Relaxed structures: Pm-3m LaZn(111) on Fm-3m Cu(111)

3 cells of LaZn(111) on 13 of Cu(111), with [11-2] along [3-41]; the film is strained by −0.6% and −0.6% in the plane and +0.6% along its normal. The learned potential PET-MAD placed the film on the substrate, for up to three pairs of terminations. DFT then relaxed up to 6 Å on each side of the interface, with the rest of the substrate held and the rest of the film rigid, and the same atoms of each slab alone.

The interface (78 Cu, 18 La and 18 Zn atoms), relaxed in r2SCAN+rVV10:
114
Lattice="-2.5239 8.7432 0 -6.3098 -6.5574 0 0 0 38.4" pbc="T T F"
Cu -6.309 -3.648 7.403
Cu -3.785 -3.648 7.403
Cu -7.571 -1.462 7.403
Cu -5.047 -1.462 7.403
Cu -2.523 -1.462 7.403
Cu -6.309 0.724 7.403
Cu -3.785 0.724 7.403
Cu -1.261 0.724 7.403
Cu -7.571 2.909 7.403
Cu -5.047 2.909 7.403
Cu -2.523 2.909 7.403
Cu -3.785 5.095 7.403
Cu -2.523 7.281 7.403
Cu -6.31 -5.106 9.43
Cu -5.048 -2.92 9.43
Cu -6.31 -0.734 9.43
Cu -3.786 -0.734 9.43
Cu -1.262 -0.734 9.43
Cu -7.572 1.452 9.43
Cu -5.048 1.452 9.43
Cu -2.524 1.452 9.43
Cu -6.31 3.638 9.43
Cu -3.786 3.638 9.43
Cu -1.262 3.638 9.43
Cu -5.048 5.823 9.43
Cu -2.524 5.823 9.43
Cu -5.043 -4.369 11.463
Cu -6.305 -2.184 11.463
Cu -3.781 -2.184 11.463
Cu -7.567 0.002 11.463
Cu -5.043 0.002 11.463
Cu -2.519 0.002 11.463
Cu -8.829 2.188 11.463
Cu -6.305 2.188 11.463
Cu -3.781 2.188 11.463
Cu -1.257 2.188 11.463
Cu -5.043 4.374 11.463
Cu -2.519 4.374 11.463
Cu -3.781 6.559 11.463
Cu -6.317 -3.637 13.522
Cu -3.776 -3.632 13.513
Cu -7.575 -1.452 13.521
Cu -5.047 -1.453 13.499
Cu -2.517 -1.45 13.518
Cu -6.315 0.742 13.5
Cu -3.782 0.741 13.501
Cu -1.254 0.731 13.52
Cu -7.568 2.933 13.518
Cu -5.047 2.93 13.52
Cu -2.526 2.934 13.512
Cu -3.788 5.109 13.529
Cu -2.526 7.286 13.516
Cu -5.04 -2.911 15.533
Cu -6.308 -0.7 15.527
Cu -3.801 -0.701 15.525
Cu -7.607 1.477 15.533
Cu -5.054 1.469 15.532
Cu -2.521 1.505 15.528
Cu -6.314 -5.082 15.602
Cu -1.255 -0.72 15.58
Cu -6.312 3.69 15.571
Cu -3.8 3.677 15.594
Cu -1.288 3.659 15.583
Cu -2.537 5.836 15.595
Cu -5.044 5.854 15.594
Cu -6.268 -2.163 17.501
Cu -2.525 0.077 17.502
Cu -6.344 2.206 17.489
Cu -3.785 -2.071 17.583
Cu -7.496 0.005 17.573
Cu -3.844 2.185 17.582
Cu -6.313 -6.519 17.704
Cu -5.041 -4.337 17.686
Cu -5.041 0.039 17.697
Cu -1.251 2.221 17.684
Cu -5.036 4.401 17.712
Cu -2.511 4.413 17.717
Cu -3.797 6.589 17.708
Zn -3.9 -3.325 19.621
Zn -2.703 2.679 19.623
Zn -2.226 7.244 19.61
Zn -6.292 -5.05 19.924
Zn -3.795 5.1 20.147
La -5.88 2.429 20.242
La -6.731 -1.891 20.258
La -2.506 -0.471 20.262
Zn -5.028 0.016 21.948
La -4.181 -3.131 22.644
La -8.225 0.748 22.67
La -2.865 2.446 22.661
Zn -7.047 -2.071 23.644
Zn -2.302 -0.635 23.637
Zn -5.901 2.78 23.642
La -6.347 -5.075 24.805
La -5.085 0.025 24.805
La -3.823 5.125 24.805
Zn -4.244 -2.889 25.891
Zn -8.03 0.754 25.891
Zn -2.982 2.211 25.891
La -7.195 -2.163 26.937
La -2.147 -0.706 26.937
La -5.933 2.937 26.937
Zn -6.348 -5.076 28.056
Zn -5.086 0.024 28.056
Zn -3.824 5.125 28.056
La -4.244 -2.894 29.082
La -8.029 0.749 29.082
La -2.982 2.206 29.082
Zn -7.189 -2.171 30.193
Zn -2.141 -0.714 30.193
Zn -5.927 2.929 30.193
La -6.349 -5.089 31.109
La -5.087 0.011 31.109
La -3.825 5.111 31.109

The strained slab of Pm-3m LaZn(111) alone (18 La and 18 Zn atoms), relaxed in r2SCAN+rVV10:
36
Lattice="-2.5239 8.7432 0 -6.3098 -6.5574 0 0 0 25.6" pbc="T T F"
Zn -3.648 -3.054 7.072
Zn -3.179 2.809 7.097
Zn -2.182 6.841 7.097
La -6.734 -2.292 7.69
La -2.264 -0.271 7.669
La -6.245 2.582 7.67
Zn -3.83 5.109 8.22
Zn -6.319 -5.105 9.04
Zn -5.055 0.004 9.04
La -4.079 -2.947 9.972
La -8.148 0.566 9.985
La -3.009 2.397 9.985
Zn -6.99 -2.229 10.938
Zn -2.174 -0.542 10.879
Zn -6.04 2.777 10.879
La -6.33 -5.098 12.121
La -5.068 0.002 12.121
La -3.806 5.102 12.121
Zn -4.226 -2.912 13.206
Zn -8.012 0.731 13.206
Zn -2.965 2.188 13.206
La -7.178 -2.187 14.253
La -2.13 -0.729 14.253
La -5.915 2.914 14.253
Zn -6.33 -5.099 15.372
Zn -5.068 0.001 15.372
Zn -3.807 5.101 15.372
La -4.226 -2.917 16.398
La -8.012 0.726 16.398
La -2.964 2.183 16.398
Zn -7.171 -2.194 17.509
Zn -2.124 -0.737 17.509
Zn -5.91 2.906 17.509
La -6.332 -5.112 18.425
La -5.07 -0.012 18.425
La -3.808 5.088 18.425

The interface (78 Cu, 18 La and 18 Zn atoms), relaxed in r2SCAN+rVV10:
114
Lattice="-2.5239 8.7432 0 -6.3098 -6.5574 0 0 0 38.4" pbc="T T F"
Cu -6.309 -3.648 7.582
Cu -3.785 -3.648 7.582
Cu -7.571 -1.462 7.582
Cu -5.047 -1.462 7.582
Cu -2.523 -1.462 7.582
Cu -6.309 0.724 7.582
Cu -3.785 0.724 7.582
Cu -1.261 0.724 7.582
Cu -7.571 2.909 7.582
Cu -5.047 2.909 7.582
Cu -2.523 2.909 7.582
Cu -3.785 5.095 7.582
Cu -2.523 7.281 7.582
Cu -6.31 -5.106 9.61
Cu -5.048 -2.92 9.61
Cu -6.31 -0.734 9.61
Cu -3.786 -0.734 9.61
Cu -1.262 -0.734 9.61
Cu -7.572 1.452 9.61
Cu -5.048 1.452 9.61
Cu -2.524 1.452 9.61
Cu -6.31 3.638 9.61
Cu -3.786 3.638 9.61
Cu -1.262 3.638 9.61
Cu -5.048 5.823 9.61
Cu -2.524 5.823 9.61
Cu -5.043 -4.369 11.643
Cu -6.305 -2.184 11.643
Cu -3.781 -2.184 11.643
Cu -7.567 0.002 11.643
Cu -5.043 0.002 11.643
Cu -2.519 0.002 11.643
Cu -8.829 2.188 11.643
Cu -6.305 2.188 11.643
Cu -3.781 2.188 11.643
Cu -1.257 2.188 11.643
Cu -5.043 4.374 11.643
Cu -2.519 4.374 11.643
Cu -3.781 6.559 11.643
Cu -6.302 -3.638 13.677
Cu -3.769 -3.638 13.706
Cu -2.539 -1.458 13.71
Cu -7.572 -1.435 13.697
Cu -5.067 -1.432 13.683
Cu -6.309 0.74 13.731
Cu -3.794 0.735 13.697
Cu -1.274 0.737 13.678
Cu -7.562 2.92 13.7
Cu -5.048 2.903 13.687
Cu -2.526 2.938 13.673
Cu -3.786 5.133 13.71
Cu -2.506 7.311 13.683
Cu -6.342 -5.1 15.703
Cu -5.04 -2.845 15.682
Cu -3.847 -0.725 15.739
Cu -1.242 -0.733 15.687
Cu -2.544 1.524 15.698
Cu -6.271 3.634 15.738
Cu -3.831 3.664 15.693
Cu -1.237 3.663 15.694
Cu -2.523 5.923 15.732
Cu -6.343 -0.682 15.816
Cu -7.552 1.501 15.821
Cu -5.053 1.454 15.818
Cu -5.051 5.852 15.863
Cu -5.014 -4.291 17.543
Cu -2.502 0.005 17.537
Cu -2.568 4.421 17.539
Cu -6.323 -6.493 17.823
Cu -6.326 -2.173 17.806
Cu -3.756 2.234 17.821
Cu -1.261 2.227 17.85
Cu -3.776 -2.147 17.958
Cu -5.059 0.032 17.965
Cu -7.565 0.062 17.983
Cu -6.289 2.223 17.976
Cu -5.046 4.42 18.011
Cu -3.787 6.599 18.001
Zn -5.214 -1.673 19.954
Zn -4.74 2.922 20.023
Zn -2.656 7.589 20.012
La -5.202 -4.779 20.12
La -2.825 0.355 20.121
La -2.072 4.489 20.122
La -5.104 5.865 21.32
La -6.296 0.721 21.542
La -1.262 2.168 21.976
Zn -7.114 3.674 23.05
Zn -3.38 -0.032 23.068
Zn -2.144 5.141 23.065
La -4.266 2.946 23.739
La -5.434 -2.126 23.804
La -2.916 7.967 23.791
Zn -6.311 0.743 25.006
Zn -1.263 2.201 25.006
Zn -5.049 5.844 25.006
La -3.366 0.015 26.091
La -7.152 3.658 26.091
La -2.104 5.115 26.091
Zn -5.47 -2.174 27.21
Zn -4.208 2.927 27.21
Zn -2.946 8.027 27.21
La -6.307 0.746 28.133
La -1.259 2.203 28.133
La -5.045 5.846 28.133
Zn -3.357 0.017 29.446
Zn -7.143 3.66 29.446
Zn -2.095 5.117 29.446
La -5.46 -2.167 30.499
La -4.198 2.933 30.499
La -2.936 8.033 30.499
Zn -6.304 0.748 31.039
Zn -1.256 2.206 31.039
Zn -5.042 5.849 31.039

The strained slab of Pm-3m LaZn(111) alone (18 La and 18 Zn atoms), relaxed in r2SCAN+rVV10:
36
Lattice="-2.5239 8.7432 0 -6.3098 -6.5574 0 0 0 25.6" pbc="T T F"
La -3.395 0.014 7.15
La -7.155 3.657 7.147
La -2.12 5.144 7.148
Zn -5.466 -2.176 8.061
Zn -4.194 2.933 8.062
Zn -2.94 8.038 8.059
La -6.295 0.749 9.228
La -1.245 2.205 9.223
La -5.032 5.849 9.226
Zn -3.357 0.023 10.255
Zn -7.141 3.666 10.251
Zn -2.094 5.121 10.253
La -5.448 -2.164 11.319
La -4.185 2.938 11.32
La -2.923 8.038 11.316
Zn -6.305 0.758 12.386
Zn -1.257 2.215 12.386
Zn -5.043 5.858 12.386
La -3.36 0.03 13.471
La -7.146 3.673 13.471
La -2.098 5.13 13.471
Zn -5.464 -2.159 14.59
Zn -4.202 2.942 14.59
Zn -2.94 8.042 14.59
La -6.301 0.761 15.512
La -1.253 2.218 15.512
La -5.039 5.861 15.512
Zn -3.351 0.032 16.826
Zn -7.137 3.675 16.826
Zn -2.089 5.132 16.826
La -5.454 -2.152 17.879
La -4.192 2.948 17.879
La -2.93 8.048 17.879
Zn -6.298 0.763 18.419
Zn -1.25 2.221 18.419
Zn -5.036 5.863 18.419
